Relaxed surfaces of LaTmO2Te (I4mm)

Miller indices refer to the conventional cell with roughly a = 4.0 Å, c = 12.8 Å. A slab's termination, or an adsorbate's site, needn't be the most stable one. Unless it was free, the lattice is the bulk crystal's, which may come from another functional.

A (001) slab (4 La, 8 O, 4 Te and 4 Tm atoms), relaxed in r2SCAN with the first 6 atoms held:
20
Lattice="5.6347 0 0 0 5.6347 0 0 0 28.4052" pbc="T T F"
La 0 0 12.128
La 2.817 2.817 12.128
Te 2.817 0 14.203
Te 0 2.817 14.203
Tm 0 0 16.251
Tm 2.817 2.817 16.251
Te 0 0 8.03
Tm 2.817 0 9.868
Tm 0 2.817 9.868
O 1.433 1.433 10.871
O 4.202 1.433 10.871
O 1.433 4.202 10.871
O 4.202 4.202 10.871
O 1.387 1.387 17.255
O 4.247 1.387 17.255
O 1.387 4.247 17.255
O 4.247 4.247 17.255
La 2.817 0 18.508
La 0 2.817 18.508
Te 2.817 2.817 20.365

A (110) slab (6 La, 12 O, 6 Te and 6 Tm atoms), relaxed in r2SCAN:
30
Lattice="5.6347 0 0 -2.8174 6.3826 0 0 0 32.5441" pbc="T T F"
O 0.87 4.905 8.094
La 2.519 5.931 8.869
Te 3.019 2.119 9.088
Tm 0.034 3.831 9.616
O -1.408 5.119 10.553
O 1.452 5.063 10.719
La 2.845 0.103 11.963
Te 0.08 2.094 12.139
Tm 2.89 4.202 12.109
O -1.335 5.219 13.432
O 1.464 5.224 13.46
Te 2.896 2.191 14.847
La 0.058 0.118 14.865
Tm 0.072 4.252 14.858
O -1.343 5.212 16.263
O 1.474 5.212 16.281
La 2.875 0.118 17.679
Te 0.078 2.191 17.697
Tm 2.89 4.252 17.686
O -1.354 5.224 19.084
O 1.482 5.219 19.112
Te 2.898 2.094 20.405
Tm 0.072 4.202 20.435
La 0.028 0.103 20.581
O -1.365 5.063 21.826
O 1.41 5.119 21.991
Tm 2.851 3.831 22.928
Te 0.201 2.119 23.456
La -0.298 5.931 23.675
O -1.947 4.905 24.45

A (001) slab (2 La, 4 O, 2 Te and 2 Tm atoms), relaxed in r2SCAN with the first 4 atoms held:
10
Lattice="3.9843 0 0 0 3.9843 0 0 0 26.3563" pbc="T T F"
Te 0 0 12.154
Tm 1.992 1.992 14.203
O 1.992 0 15.173
O 0 1.992 15.173
Tm 0 0 7.964
O 1.992 0 8.802
O 0 1.992 8.802
La 1.992 1.992 10.179
La 0 0 16.535
Te 1.992 1.992 18.536

A (103) slab (5 La, 10 O, 5 Te and 5 Tm atoms), relaxed in r2SCAN with the first 7 atoms held:
25
Lattice="3.9843 0 0 -1.9922 8.7439 0 0 0 28.7276" pbc="T T F"
O 1.992 0.995 12.183
O 1.992 8.378 13.637
Tm 1.992 6.308 14.428
La 1.992 0.574 14.517
Te 0 3.45 14.481
O 0 7.016 15.091
O 1.992 5.654 16.545
O 0.001 4.905 7.883
La 1.993 5.888 8.528
Te 1.993 0.218 8.603
Tm 0.001 2.867 8.75
O 1.993 3.656 9.308
O 0.001 2.381 10.833
Tm 0 0.274 11.471
Te 0 6.169 11.509
La 1.993 3.32 11.648
Tm 1.992 3.612 17.251
Te -0.001 0.706 17.425
La 0 6.596 17.451
O -0.001 4.261 17.971
O 1.992 2.955 19.409
Tm 1.991 0.935 20.081
La 0 3.87 20.256
Te 1.991 6.658 20.311
O -0.001 1.578 20.818

A (105) slab (12 La, 24 O, 12 Te and 12 Tm atoms), relaxed in r2SCAN with the first 22 atoms held:
60
Lattice="7.9687 0 0 -1.9922 11.8303 0 0 0 28.5376" pbc="T T F"
Te 1.992 9.684 12.119
Te 5.977 9.684 12.119
O 1.992 2.837 12.512
O 5.977 2.837 12.512
Tm 1.992 0.636 12.77
Tm 5.977 0.636 12.77
O 0 1.16 13.587
O 3.984 1.16 13.587
La 0 3.532 13.597
La 3.984 3.532 13.597
Te 1.992 6.329 14.269
Te 5.977 6.329 14.269
O 0 11.313 14.661
O 3.984 11.313 14.661
Tm 0 9.112 14.919
Tm 3.984 9.112 14.919
La 0 0.178 15.746
La 3.984 0.178 15.746
O 1.992 9.635 15.736
O 5.977 9.635 15.736
Te 1.992 2.974 16.418
Te 5.977 2.974 16.418
Te 0.005 5.412 7.305
O 1.964 9.582 8.325
O 6.012 9.582 8.32
Tm 1.841 7.43 8.609
Tm 6.133 7.429 8.607
O 3.988 7.775 9.146
La 3.989 10.275 9.135
La 0.002 10.43 9.218
O 0.002 8.065 9.532
Te 3.988 1.381 9.853
Te -0.028 1.228 10.044
O 1.983 6.137 10.38
O 5.988 6.135 10.378
Tm 1.959 3.862 10.622
Tm 6.01 3.86 10.623
O 3.984 4.48 11.403
La 3.987 6.856 11.361
O 0 4.476 11.462
La -0.001 6.86 11.506
O 0 8.01 16.833
O 3.983 8.016 16.926
Tm 0 5.851 16.985
Tm 3.981 5.85 16.996
O 2.005 6.306 17.89
O 5.961 6.302 17.888
La 1.946 8.762 17.929
La 6.022 8.761 17.93
Te 0.005 11.527 18.521
Te 3.986 11.422 18.589
O 0 4.495 18.802
Tm 0.003 2.321 18.985
Tm 3.975 2.42 18.997
O 3.98 4.623 18.951
O 5.99 2.84 19.881
O 1.972 2.85 19.894
La 1.911 5.129 19.892
La 6.053 5.121 19.887
Te -0.007 7.657 20.727
